Relaxed crystal structures

GdFeO3 (Pnma), relaxed in r2SCAN+U:
{"group": "Pnma", "cell": {"a": 5.619, "b": 7.684, "c": 5.347}, "sites": [["Gd", "4c", 0.0638, 0.25, 0.4831], ["Fe", "4a", 0, 0, 0], ["O", "4c", 0.4653, 0.25, 0.604], ["O", "8d", 0.1987, 0.554, 0.6967]]}
